Relaxed point defects in ScNbO4 (P2/c)

Each is one defect in a periodic cell, named by the atoms that it adds and removes. Nearby atoms may have rearranged, and its site needn't be the most stable one. Unless it was free, the lattice is the bulk crystal's, which may come from another functional.

Sc in place of one Nb atom (Nb15O64Sc17, charge -1, atomic moments summing to 0.8 μB), loosely relaxed in r2SCAN:
96
Lattice="9.6426 -5.6885 -0.0158 -9.6426 -5.6885 0.0158 0.1735 -5.6885 -10.1837" pbc="T T T"
O -3.311 -14.813 -9.856
O 1.469 -14.829 -9.908
O -3.303 -9.123 -9.859
O 1.509 -9.12 -9.862
O 1.231 -11.95 -9.764
O -3.526 -12.004 -9.719
O 6.118 -12.01 -9.726
O 1.298 -6.311 -9.721
Sc 0.159 -16.013 -8.906
Nb -2.275 -13.171 -8.907
Sc 2.562 -13.245 -8.916
Sc 0.157 -10.361 -8.94
Sc 4.97 -10.361 -8.892
Sc -4.675 -10.325 -8.909
Nb -2.24 -7.483 -8.909
Nb 2.563 -7.468 -8.916
O -5.814 -12.001 -8.093
O -0.989 -12.011 -8.105
O 3.898 -11.953 -8.067
O -0.988 -6.317 -8.095
O -1.213 -14.812 -7.956
O -1.206 -9.125 -7.958
O 3.618 -9.121 -7.968
O -5.985 -9.14 -7.905
O -3.337 -7.937 -7.313
O 1.47 -7.946 -7.33
O 6.285 -7.93 -7.319
O 1.452 -13.666 -7.215
O -3.55 -10.751 -7.183
O 1.267 -10.764 -7.199
O 6.105 -10.751 -7.17
O 1.263 -5.083 -7.18
Sc 0.131 -12.427 -6.37
Nb -2.287 -9.593 -6.361
Nb 2.519 -9.599 -6.379
Nb 7.348 -9.58 -6.365
Nb -7.147 -9.549 -6.378
Sc -4.715 -6.753 -6.356
Sc 0.122 -6.731 -6.363
Sc 4.916 -6.694 -6.365
O 3.778 -10.761 -5.56
O -1.028 -5.059 -5.553
O -5.866 -10.746 -5.538
O -1.029 -10.744 -5.543
O -6.046 -7.956 -5.352
O -1.248 -7.938 -5.413
O 3.572 -7.943 -5.441
O 8.395 -7.932 -5.419
O -3.393 -9.126 -4.771
O 1.414 -9.124 -4.814
O 6.247 -9.122 -4.776
O 1.45 -3.461 -4.712
O 1.22 -12.002 -4.628
O -3.599 -6.311 -4.619
O 1.21 -6.324 -4.636
O 6.037 -6.303 -4.643
Sc -4.779 -10.323 -3.831
Sc 0.089 -10.324 -3.8
Sc 4.883 -10.347 -3.831
Nb -7.177 -7.487 -3.795
Nb -2.344 -7.481 -3.815
Nb 2.487 -7.487 -3.835
Nb 7.297 -7.466 -3.831
Sc 0.07 -4.659 -3.816
O -1.084 -11.993 -3.003
O -5.899 -6.325 -2.994
O -1.09 -6.312 -3.012
O 3.733 -6.314 -3.018
O -1.297 -9.126 -2.86
O 3.502 -9.149 -2.934
O -1.295 -3.434 -2.872
O -6.104 -9.124 -2.816
O 1.357 -7.955 -2.277
O -3.441 -7.937 -2.217
O 6.201 -7.931 -2.242
O 1.381 -2.254 -2.204
O 1.175 -10.745 -2.092
O -3.663 -5.058 -2.078
O 1.174 -5.07 -2.088
O 5.981 -5.054 -2.102
Nb -2.402 -9.592 -1.269
Nb 2.457 -9.55 -1.252
Sc 0.027 -6.752 -1.274
Sc -4.811 -6.73 -1.267
Sc 4.822 -6.738 -1.275
Nb -2.395 -3.892 -1.281
Nb 2.433 -3.912 -1.266
Sc 0.037 -1.006 -1.28
O -1.152 -5.063 -0.477
O -1.141 -10.752 -0.447
O 3.5 -7.979 -0.431
O -5.953 -5.085 -0.45
O 3.684 -5.077 -0.447
O -1.351 -7.937 -0.317
O 3.484 -2.258 -0.316
O -1.332 -2.243 -0.328

Nb in place of one O atom (Nb17O63Sc16, charge +1), loosely relaxed in r2SCAN:
96
Lattice="9.6426 -5.6885 -0.0158 -9.6426 -5.6885 0.0158 0.1735 -5.6885 -10.1837" pbc="T T T"
O -3.308 -14.817 -9.853
O 1.512 -9.181 -9.905
O -3.295 -9.077 -9.924
O 6.118 -12.009 -9.764
O 1.24 -12.054 -9.736
O -3.425 -11.99 -9.73
O 1.172 -6.345 -9.717
Nb -7.074 -10.605 -9.067
Sc -0.182 -16.051 -8.964
Nb -2.22 -13.192 -8.871
Nb 2.557 -13.124 -8.919
Sc 4.982 -10.366 -8.909
Sc 0.143 -10.348 -8.925
Nb 2.584 -7.608 -8.928
Nb -2.288 -7.494 -8.935
Sc -4.354 -10.343 -8.818
O -5.7 -12.008 -8.127
O -0.988 -11.999 -8.078
O 3.891 -12.038 -8.085
O -1.054 -6.313 -8.065
O -6.006 -9.162 -7.978
O -1.206 -9.132 -7.956
O -1.218 -14.767 -7.869
O 3.637 -9.167 -7.936
O -3.392 -8.008 -7.362
O 1.493 -13.614 -7.307
O 6.276 -7.962 -7.334
O 1.475 -7.935 -7.304
O 1.279 -4.945 -7.331
O 1.268 -10.765 -7.203
O 6.098 -10.769 -7.178
O -3.462 -10.804 -7.076
Nb 2.515 -9.615 -6.356
Sc 0.13 -6.704 -6.374
Sc 4.94 -6.741 -6.382
Sc 0.12 -12.414 -6.349
Nb -2.23 -9.556 -6.321
Nb 7.306 -9.586 -6.314
Sc -4.682 -6.729 -6.347
Nb -7.148 -9.488 -6.215
O -5.879 -10.738 -5.59
O -1.015 -5.046 -5.557
O 3.78 -10.767 -5.541
O -0.996 -10.734 -5.526
O -6.082 -7.933 -5.385
O -1.237 -7.903 -5.414
O 3.567 -7.934 -5.437
O 8.369 -7.913 -5.428
O -3.399 -9.081 -4.769
O 1.437 -9.128 -4.77
O 6.228 -9.095 -4.76
O -8.278 -9.085 -4.725
O 1.237 -6.287 -4.673
O 1.232 -11.984 -4.623
O -3.597 -6.28 -4.622
O 6.011 -6.29 -4.635
Sc -4.77 -10.321 -3.852
Sc 0.076 -10.304 -3.785
Sc 4.862 -10.304 -3.801
Nb -2.361 -7.457 -3.812
Nb 2.513 -7.475 -3.849
Nb 7.291 -7.427 -3.84
Sc 0.057 -4.688 -3.804
Nb -7.164 -7.419 -3.74
O -1.084 -11.969 -3.03
O -1.102 -6.289 -3.003
O 3.711 -6.261 -3.028
O -6.134 -9.115 -2.898
O -1.318 -9.096 -2.862
O 3.605 -9.027 -2.885
O -5.909 -6.265 -2.945
O -1.264 -3.403 -2.883
O 1.314 -7.94 -2.28
O -3.44 -7.896 -2.195
O 6.239 -7.908 -2.234
O 1.388 -2.242 -2.218
O 1.124 -10.751 -2.056
O 1.171 -5.086 -2.091
O -3.638 -5.042 -2.087
O 5.937 -5.046 -2.127
Nb -2.463 -9.573 -1.305
Nb 2.326 -9.472 -1.317
Sc -0.018 -6.744 -1.275
Sc 4.821 -6.742 -1.316
Nb -2.346 -3.888 -1.323
Nb 2.448 -3.928 -1.304
Sc -0.016 -1.05 -1.301
Sc -4.784 -6.67 -1.223
O -1.244 -10.821 -0.536
O -1.14 -5.082 -0.465
O 3.693 -5.071 -0.455
O -6.147 -7.947 -0.356
O 3.377 -7.859 -0.376
O -5.86 -4.979 -0.383
O -1.312 -2.28 -0.299
O -1.251 -8.055 -0.236

Nb in place of one O atom (Nb17O63Sc16, charge +3, atomic moments summing to 1.8 μB), loosely relaxed in r2SCAN:
96
Lattice="9.6426 -5.6885 -0.0158 -9.6426 -5.6885 0.0158 0.1735 -5.6885 -10.1837" pbc="T T T"
O 1.53 -9.208 -9.894
O -3.295 -9.055 -9.941
O -3.294 -14.81 -9.849
O 6.126 -11.999 -9.768
O 1.254 -12.073 -9.732
O -3.449 -11.967 -9.717
O 1.218 -6.387 -9.696
Nb -7.133 -10.663 -9.09
Sc -0.246 -15.98 -8.945
Nb -2.24 -13.172 -8.864
Nb 2.577 -13.124 -8.913
Sc 0.127 -10.364 -8.91
Sc 5.009 -10.376 -8.92
Nb 2.597 -7.768 -8.899
Nb -2.278 -7.487 -8.943
Sc -4.336 -10.288 -8.823
O -5.762 -12.014 -8.161
O -1 -11.985 -8.067
O 3.884 -12.042 -8.088
O -1.057 -6.275 -8.082
O -6.049 -9.225 -8.034
O 3.631 -9.197 -7.92
O -1.197 -9.112 -7.95
O -1.219 -14.72 -7.827
O -3.403 -8.021 -7.388
O 1.298 -4.953 -7.362
O 1.501 -13.622 -7.316
O 1.46 -7.968 -7.291
O 6.253 -7.957 -7.339
O 1.269 -10.775 -7.189
O 6.095 -10.769 -7.179
O -3.474 -10.794 -7.092
Sc -4.665 -6.736 -6.351
Sc 0.094 -6.709 -6.398
Sc 4.936 -6.714 -6.399
Sc 0.104 -12.433 -6.347
Nb -2.226 -9.56 -6.324
Nb 2.487 -9.647 -6.298
Nb 7.287 -9.578 -6.297
Nb -7.174 -9.472 -6.197
O -5.898 -10.73 -5.595
O -1.027 -5.048 -5.566
O 3.785 -10.778 -5.531
O -1.001 -10.741 -5.521
O 3.552 -7.919 -5.453
O -6.094 -7.934 -5.407
O -1.233 -7.912 -5.413
O 8.36 -7.914 -5.409
O -3.394 -9.074 -4.777
O -8.293 -9.081 -4.723
O 1.454 -9.131 -4.714
O 6.221 -9.084 -4.748
O 1.232 -6.261 -4.71
O 1.234 -11.979 -4.619
O -3.589 -6.284 -4.622
O 6.002 -6.285 -4.65
Sc -4.753 -10.318 -3.866
Nb 2.504 -7.411 -3.906
Sc 0.053 -10.326 -3.776
Sc 4.907 -10.343 -3.811
Nb -2.353 -7.467 -3.809
Nb 7.285 -7.41 -3.835
Sc 0.026 -4.682 -3.806
Nb -7.161 -7.407 -3.735
O -1.075 -11.966 -3.012
O -1.099 -6.289 -3.003
O 3.708 -6.262 -3.029
O -6.128 -9.114 -2.915
O 3.649 -9.024 -2.894
O -5.912 -6.255 -2.929
O -1.265 -3.393 -2.879
O -1.298 -9.085 -2.846
O 1.353 -7.915 -2.255
O -3.432 -7.901 -2.189
O 6.247 -7.906 -2.23
O 1.408 -2.23 -2.206
O 1.167 -5.086 -2.102
O -3.637 -5.049 -2.071
O 5.951 -5.046 -2.135
O 1.151 -10.719 -2.019
Nb 2.391 -9.407 -1.442
Nb -2.454 -9.576 -1.304
Sc -0.042 -6.726 -1.261
Sc 4.839 -6.734 -1.317
Nb -2.339 -3.885 -1.328
Nb 2.466 -3.947 -1.345
Sc -0.016 -1.054 -1.294
Sc -4.775 -6.682 -1.217
O -1.225 -10.82 -0.524
O -1.141 -5.088 -0.456
O 3.698 -5.071 -0.461
O 3.392 -7.876 -0.374
O -5.912 -4.968 -0.375
O 3.501 -2.273 -0.357
O -1.293 -2.287 -0.29
O -1.227 -8.072 -0.198

Nb in place of one O atom (Nb17O63Sc16, charge +5), loosely relaxed in r2SCAN:
96
Lattice="9.6426 -5.6885 -0.0158 -9.6426 -5.6885 0.0158 0.1735 -5.6885 -10.1837" pbc="T T T"
O -3.232 -14.797 -9.871
O -3.492 -9.002 -9.884
O 1.525 -9.043 -9.935
O 6.159 -11.916 -9.801
O 1.374 -6.226 -9.804
O -3.363 -12.03 -9.705
O 1.346 -11.905 -9.719
Nb -2.1 -13.147 -8.87
Sc 4.932 -10.325 -8.944
Nb -2.366 -7.481 -8.881
Nb 2.598 -7.444 -8.909
Nb 2.443 -13.119 -8.78
Sc -4.626 -10.383 -8.79
Sc 0.229 -10.173 -8.785
Sc 0.077 -4.902 -8.701
O 3.873 -12.056 -8.169
O -0.9 -11.953 -8.098
O -1.152 -14.845 -7.969
O -5.786 -12.058 -7.99
O -1.025 -6.375 -8.026
O -6.039 -9.111 -7.936
O -1.266 -9.099 -7.923
O 3.639 -9.135 -7.909
O 1.436 -8.021 -7.399
O 1.387 -13.693 -7.346
O -3.402 -7.976 -7.271
O 6.431 -7.918 -7.326
O 6.066 -10.76 -7.224
O -3.552 -10.803 -7.106
O 1.325 -10.81 -7.13
O 1.315 -5.14 -7.137
Nb 7.342 -9.626 -6.405
Sc -4.713 -6.707 -6.351
Sc 0.081 -12.458 -6.341
Nb -7.059 -9.637 -6.335
Nb -2.34 -9.595 -6.34
Nb 2.559 -9.61 -6.341
Sc 0.145 -6.824 -6.311
Sc 5.012 -6.813 -6.345
O -1.092 -10.852 -5.615
O -1.057 -5.129 -5.587
O -5.839 -10.807 -5.537
O 3.795 -10.778 -5.49
O -6.003 -7.963 -5.368
O 3.562 -7.926 -5.406
O 8.493 -8.06 -5.343
O -1.173 -8.023 -5.32
O -8.133 -9.069 -4.761
O 6.25 -9.097 -4.836
O 1.241 -12.007 -4.665
O -3.332 -9.126 -4.69
O 1.457 -9.09 -4.732
O 1.238 -6.219 -4.655
O -3.601 -6.322 -4.585
O 6.046 -6.314 -4.608
Sc 0.01 -10.396 -4.009
Sc -4.78 -10.298 -3.869
Nb 2.479 -7.386 -3.901
Sc 0.026 -4.492 -3.927
Sc 4.991 -10.312 -3.843
Nb 7.336 -7.466 -3.849
Nb -7.115 -7.426 -3.824
Nb -2.273 -7.428 -3.829
O -1.105 -11.969 -2.976
O 3.695 -6.26 -2.986
O -1.119 -6.193 -3.007
O -1.144 -9.137 -2.759
O -5.982 -8.985 -2.794
O 3.662 -8.968 -2.785
O -6.014 -6.095 -2.791
O -1.282 -3.379 -2.776
O 1.104 -10.766 -2.254
O 6.203 -7.929 -2.257
O 1.153 -7.718 -2.329
O 1.457 -2.193 -2.258
O -3.298 -7.985 -2.172
O 1.189 -4.887 -2.192
O 5.978 -5.111 -2.146
O -3.654 -5.062 -2.035
Nb 2.861 -10.127 -1.544
Sc 4.905 -6.675 -1.362
Nb -2.531 -9.606 -1.281
Nb 0.409 -9.127 -1.289
Sc -0.026 -6.205 -1.251
Nb 2.51 -3.856 -1.283
Sc 0.008 -1.157 -1.296
Sc -4.697 -6.818 -1.177
Nb -2.463 -3.82 -1.246
O -0.921 -10.56 -0.485
O 3.668 -5.167 -0.484
O -1.024 -7.913 -0.297
O -1.167 -4.869 -0.305
O -1.408 -2.174 -0.26
O -5.821 -5.35 -0.205
O 3.597 -2.36 -0.228
O 2.133 -8.794 -0.063

Nb in place of one O atom (Nb17O63Sc16, charge +7), loosely relaxed in r2SCAN:
96
Lattice="9.6426 -5.6885 -0.0158 -9.6426 -5.6885 0.0158 0.1735 -5.6885 -10.1837" pbc="T T T"
O -3.292 -14.753 -9.878
O 6.189 -11.866 -9.853
O 1.569 -9.121 -9.904
O -3.514 -8.947 -9.917
O 1.363 -12.038 -9.784
O 1.375 -6.309 -9.796
O -3.345 -11.999 -9.707
Sc 4.911 -10.36 -8.942
Nb 2.603 -7.485 -8.875
Nb -2.352 -7.429 -8.886
Nb 2.452 -13.195 -8.791
Nb -2.143 -13.132 -8.797
Sc -4.549 -10.37 -8.78
Sc -9.464 -10.572 -8.73
Sc 0.22 -10.162 -8.746
O 3.846 -12.099 -8.184
O -0.883 -11.963 -8.096
O -0.998 -6.336 -8.061
O -1.148 -14.842 -8.025
O -5.772 -12.053 -8.023
O -6.065 -9.158 -8.029
O -1.249 -9.059 -7.907
O 3.658 -9.143 -7.881
O 1.452 -8.035 -7.352
O 1.41 -13.677 -7.34
O -3.41 -7.985 -7.298
O 6.419 -7.918 -7.308
O 6.079 -10.784 -7.248
O -3.524 -10.819 -7.096
O 1.338 -10.81 -7.114
O 1.319 -5.132 -7.116
Nb 7.374 -9.655 -6.45
Nb -7.021 -9.647 -6.371
Sc 0.104 -12.435 -6.323
Nb -2.332 -9.579 -6.336
Nb 2.573 -9.62 -6.309
Sc 0.125 -6.832 -6.333
Sc 4.985 -6.816 -6.336
Sc -4.7 -6.708 -6.342
O -5.838 -10.824 -5.552
O -1.082 -10.849 -5.614
O -1.072 -5.167 -5.601
O 3.82 -10.784 -5.472
O 8.539 -8.092 -5.354
O -5.997 -7.993 -5.416
O -1.15 -8.042 -5.281
O 3.599 -7.963 -5.344
O 6.296 -9.104 -4.875
O -8.132 -9.063 -4.778
O -3.334 -9.107 -4.7
O 1.5 -9.115 -4.656
O 1.229 -6.226 -4.665
O 1.251 -11.976 -4.612
O -3.607 -6.307 -4.569
O 6.061 -6.32 -4.628
Sc 0 -10.378 -4.005
Sc -0.014 -4.472 -3.969
Sc -4.772 -10.304 -3.882
Sc 5.041 -10.251 -3.867
Nb -7.165 -7.529 -3.87
Nb 7.364 -7.463 -3.88
Nb 2.459 -7.372 -3.897
Nb -2.281 -7.418 -3.826
O -1.09 -11.959 -2.986
O 3.694 -6.261 -2.996
O -1.107 -6.185 -3.012
O -5.951 -8.95 -2.807
O -6.054 -6.054 -2.775
O -1.268 -3.372 -2.767
O -1.15 -9.153 -2.723
O 3.657 -8.939 -2.584
O 6.201 -7.954 -2.316
O 1.177 -7.668 -2.26
O 1.228 -4.806 -2.259
O -3.277 -8.029 -2.174
O 5.95 -5.17 -2.182
O 1.474 -2.145 -2.243
O 1.022 -10.613 -2.105
O -3.646 -5.075 -2.05
Nb 2.884 -10.324 -1.628
Sc 4.89 -6.743 -1.381
Sc 0.009 -6.025 -1.295
Nb 2.554 -3.832 -1.273
Sc -0.014 -1.142 -1.29
Nb -2.621 -9.686 -1.249
Nb 0.218 -8.908 -1.233
Sc -4.624 -6.851 -1.161
Nb -2.478 -3.802 -1.249
O -0.972 -10.505 -0.46
O 3.678 -5.174 -0.506
O -1.068 -7.828 -0.343
O -1.174 -4.823 -0.273
O -1.42 -2.155 -0.265
O -5.755 -5.269 -0.232
O 3.591 -2.32 -0.249
O 1.771 -9.118 -0.016

Nb in place of one O atom (Nb17O63Sc16, charge -1), loosely relaxed in r2SCAN:
96
Lattice="9.6426 -5.6885 -0.0158 -9.6426 -5.6885 0.0158 0.1735 -5.6885 -10.1837" pbc="T T T"
O 1.498 -9.166 -9.89
O -3.285 -9.092 -9.937
O -3.312 -14.822 -9.849
O 6.118 -12.011 -9.762
O 1.184 -6.322 -9.756
O 1.248 -12.051 -9.747
O -3.441 -12.02 -9.743
Nb -2.292 -7.516 -8.95
Sc -0.172 -16.113 -8.926
Nb -2.232 -13.194 -8.871
Nb 2.567 -13.143 -8.943
Nb -7.093 -10.535 -8.873
Sc -4.398 -10.353 -8.863
Sc 0.15 -10.361 -8.923
Sc 4.967 -10.36 -8.907
Nb 2.554 -7.547 -8.924
O -5.733 -12.003 -8.067
O -0.98 -12.015 -8.077
O 3.895 -12.011 -8.105
O -1.07 -6.359 -8.057
O -1.209 -9.158 -7.971
O -5.805 -9.038 -8.019
O -1.235 -14.787 -7.881
O 3.632 -9.145 -7.948
O 1.512 -13.569 -7.31
O -3.343 -7.98 -7.336
O 1.46 -7.951 -7.307
O 6.272 -7.953 -7.325
O 1.265 -10.76 -7.2
O 6.089 -10.756 -7.18
O 1.157 -5.061 -7.249
O -3.455 -10.804 -7.102
Nb 2.52 -9.599 -6.374
Nb -7.065 -9.501 -6.387
Sc -4.699 -6.749 -6.368
Sc 0.141 -6.699 -6.358
Sc 4.932 -6.73 -6.354
Sc 0.13 -12.408 -6.337
Nb -2.24 -9.565 -6.324
Nb 7.299 -9.588 -6.309
O 3.777 -10.766 -5.562
O -5.848 -10.75 -5.591
O -0.99 -10.727 -5.522
O -1.047 -5.05 -5.532
O -6.046 -7.926 -5.37
O -1.24 -7.915 -5.401
O 3.572 -7.949 -5.429
O 8.366 -7.909 -5.434
O -3.395 -9.093 -4.767
O 1.434 -9.128 -4.786
O 6.216 -9.097 -4.752
O -8.246 -9.079 -4.739
O 1.218 -11.962 -4.612
O -3.601 -6.284 -4.639
O 1.228 -6.323 -4.633
O 6.028 -6.281 -4.627
Sc -4.799 -10.302 -3.869
Sc 0.101 -10.289 -3.768
Sc 4.829 -10.33 -3.805
Nb -7.194 -7.479 -3.802
Nb 2.512 -7.507 -3.813
Nb -2.356 -7.443 -3.815
Nb 7.296 -7.43 -3.838
Sc 0.123 -4.655 -3.842
O -1.085 -11.964 -3.034
O -5.919 -6.307 -2.981
O -1.106 -6.278 -2.999
O 3.727 -6.268 -3.039
O -6.12 -9.117 -2.86
O -1.314 -9.091 -2.86
O 3.573 -9.064 -2.881
O -1.26 -3.41 -2.898
O 1.306 -7.957 -2.28
O -3.445 -7.891 -2.204
O 6.242 -7.904 -2.233
O 1.374 -2.256 -2.222
O 1.177 -5.083 -2.086
O -3.649 -5.036 -2.092
O 5.941 -5.029 -2.135
O 1.118 -10.724 -2.026
Nb -2.458 -9.559 -1.304
Sc -0.003 -6.753 -1.289
Sc 4.834 -6.708 -1.328
Nb -2.336 -3.898 -1.34
Nb 2.437 -3.907 -1.288
Sc 0.006 -1.034 -1.306
Nb 2.342 -9.482 -1.199
Sc -4.833 -6.67 -1.244
O -1.255 -10.811 -0.524
O -1.139 -5.081 -0.465
O 3.698 -5.056 -0.461
O 3.384 -7.819 -0.434
O -5.887 -5.048 -0.356
O 3.483 -2.255 -0.35
O -1.283 -8.02 -0.26
O -1.308 -2.278 -0.321

Nb in place of one O atom (Nb17O63Sc16, charge -3), loosely relaxed in r2SCAN:
96
Lattice="9.6426 -5.6885 -0.0158 -9.6426 -5.6885 0.0158 0.1735 -5.6885 -10.1837" pbc="T T T"
O 1.498 -9.165 -9.887
O -3.238 -9.108 -9.934
O 6.159 -12.019 -9.788
O 6.306 -9.152 -9.834
O -3.447 -12.022 -9.74
O 1.204 -12.048 -9.667
O 1.198 -6.308 -9.743
Nb 2.451 -13.454 -9.066
Nb -2.253 -7.509 -8.958
Sc -0.141 -16.039 -8.948
Sc 4.896 -10.478 -8.894
Sc 0.166 -10.411 -8.946
Sc -4.377 -10.339 -8.871
Nb 2.561 -7.563 -8.93
Nb -2.265 -13.207 -8.841
Nb -7.084 -10.537 -8.825
O 3.875 -12.057 -8.159
O -5.715 -12.028 -8.077
O -1.022 -12.017 -8.052
O -1.056 -6.33 -8.078
O 3.613 -9.164 -7.98
O -5.768 -9.06 -7.994
O -1.184 -9.147 -7.97
O -1.249 -14.788 -7.855
O -3.32 -7.964 -7.35
O 1.46 -7.935 -7.322
O 6.258 -7.944 -7.288
O 6.072 -10.764 -7.171
O 1.21 -10.709 -7.177
O 1.128 -5.059 -7.238
O 1.575 -13.44 -7.14
O -3.445 -10.781 -7.102
Sc -4.783 -6.775 -6.456
Nb 2.52 -9.605 -6.392
Nb -7.132 -9.448 -6.441
Sc 0.14 -6.696 -6.371
Sc 0.13 -12.362 -6.315
Nb 7.28 -9.603 -6.3
Nb -2.223 -9.538 -6.325
Sc 4.918 -6.671 -6.341
O 3.76 -10.781 -5.57
O -5.857 -10.716 -5.599
O -0.998 -10.698 -5.486
O 3.569 -7.943 -5.493
O -1.06 -5.058 -5.518
O -1.238 -7.897 -5.394
O 8.365 -7.91 -5.433
O -6.016 -7.957 -5.321
O -3.38 -9.09 -4.766
O 1.426 -9.123 -4.825
O 6.215 -9.108 -4.736
O -3.614 -6.303 -4.651
O 1.233 -6.329 -4.662
O 1.4 -3.42 -4.693
O 1.216 -11.945 -4.571
O 6.035 -6.277 -4.623
Sc -4.827 -10.269 -3.908
Sc 4.826 -10.371 -3.822
Nb -7.205 -7.499 -3.809
Nb 2.543 -7.515 -3.844
Nb -2.366 -7.431 -3.797
Nb 7.312 -7.425 -3.844
Sc 0.13 -4.716 -3.825
Sc 0.115 -10.241 -3.73
O 3.741 -6.256 -3.07
O -1.074 -11.962 -3.034
O 3.566 -9.069 -2.97
O -5.93 -6.312 -2.972
O -1.097 -6.308 -2.97
O -1.246 -3.425 -2.914
O -6.116 -9.111 -2.84
O -1.338 -9.087 -2.84
O 1.273 -7.971 -2.397
O -3.456 -7.866 -2.175
O 6.267 -7.904 -2.238
O 5.944 -5 -2.17
O 1.377 -2.25 -2.198
O 1.193 -5.116 -2.072
O -3.654 -5.026 -2.094
O 1.098 -10.681 -2.003
Sc 4.873 -6.676 -1.359
Nb -2.49 -9.549 -1.273
Nb -2.309 -3.907 -1.349
Nb 2.427 -3.912 -1.29
Sc 0.029 -0.987 -1.307
Nb 2.336 -9.363 -1.191
Sc 0.08 -6.839 -1.207
Sc -4.861 -6.631 -1.235
O -1.269 -10.81 -0.522
O 3.531 -7.828 -0.49
O -1.135 -5.107 -0.487
O 3.713 -5.043 -0.504
O -6.159 -7.932 -0.339
O -5.898 -5.01 -0.328
O -1.279 -2.28 -0.341
O -1.284 -8.058 -0.207

Nb in place of one O atom (Nb17O63Sc16, charge +2, atomic moments summing to 0.9 μB), loosely relaxed in r2SCAN:
96
Lattice="9.6426 -5.6885 -0.0158 -9.6426 -5.6885 0.0158 0.1735 -5.6885 -10.1837" pbc="T T T"
O -3.309 -14.808 -9.859
O 1.512 -9.195 -9.906
O -3.302 -9.069 -9.928
O 6.117 -12.002 -9.762
O 1.249 -12.07 -9.735
O -3.433 -11.974 -9.722
O 1.159 -6.359 -9.71
Sc -0.206 -16.053 -8.982
Nb -7.081 -10.662 -9.042
Nb -2.222 -13.184 -8.875
Nb 2.572 -13.127 -8.918
Sc 0.142 -10.355 -8.916
Sc 4.984 -10.357 -8.913
Nb 2.568 -7.64 -8.919
Nb -2.292 -7.491 -8.936
Sc -4.339 -10.317 -8.798
O -5.699 -12.015 -8.143
O -0.986 -12 -8.074
O 3.883 -12.039 -8.086
O -1.058 -6.303 -8.067
O -6.014 -9.192 -7.991
O -1.205 -9.127 -7.954
O -1.216 -14.765 -7.875
O 3.628 -9.18 -7.926
O -3.399 -8.018 -7.369
O 1.325 -4.957 -7.35
O 1.498 -13.625 -7.314
O 6.276 -7.963 -7.341
O 1.467 -7.949 -7.293
O 1.271 -10.775 -7.195
O 6.095 -10.768 -7.182
O -3.458 -10.806 -7.072
Sc -4.671 -6.724 -6.351
Sc 0.112 -6.713 -6.382
Sc 4.95 -6.736 -6.387
Sc 0.119 -12.421 -6.346
Nb -2.222 -9.557 -6.319
Nb 2.512 -9.629 -6.342
Nb 7.307 -9.583 -6.32
Nb -7.152 -9.46 -6.191
O -5.89 -10.735 -5.593
O -1.012 -5.045 -5.568
O 3.785 -10.77 -5.531
O -0.992 -10.737 -5.525
O -6.081 -7.926 -5.389
O -1.234 -7.907 -5.412
O 3.567 -7.926 -5.441
O 8.369 -7.915 -5.427
O -3.398 -9.078 -4.772
O 6.23 -9.094 -4.763
O -8.288 -9.078 -4.721
O 1.45 -9.125 -4.744
O 1.236 -6.269 -4.692
O 1.237 -11.982 -4.616
O -3.594 -6.279 -4.621
O 6.008 -6.289 -4.638
Sc -4.767 -10.319 -3.857
Nb 2.505 -7.44 -3.888
Sc 0.067 -10.312 -3.785
Sc 4.89 -10.32 -3.807
Nb -2.36 -7.462 -3.811
Nb 7.29 -7.425 -3.842
Sc 0.037 -4.682 -3.804
Nb -7.159 -7.409 -3.724
O -1.08 -11.97 -3.03
O -1.102 -6.288 -3.007
O 3.707 -6.266 -3.028
O -6.135 -9.111 -2.904
O -1.311 -9.091 -2.86
O 3.622 -9.026 -2.878
O -5.912 -6.251 -2.927
O -1.267 -3.399 -2.878
O 1.333 -7.929 -2.266
O -3.444 -7.896 -2.199
O 6.239 -7.909 -2.235
O 1.395 -2.233 -2.211
O 1.167 -5.084 -2.101
O -3.643 -5.045 -2.074
O 5.938 -5.045 -2.132
O 1.134 -10.733 -2.033
Nb 2.354 -9.432 -1.391
Nb -2.466 -9.569 -1.31
Sc -0.031 -6.724 -1.271
Sc 4.83 -6.735 -1.316
Nb -2.348 -3.887 -1.321
Nb 2.449 -3.935 -1.312
Sc -0.026 -1.061 -1.301
Sc -4.783 -6.682 -1.211
O -1.249 -10.824 -0.543
O -1.14 -5.082 -0.46
O 3.693 -5.075 -0.458
O 3.39 -7.874 -0.372
O -5.912 -4.982 -0.371
O 3.491 -2.265 -0.361
O -1.315 -2.282 -0.294
O -1.248 -8.054 -0.239
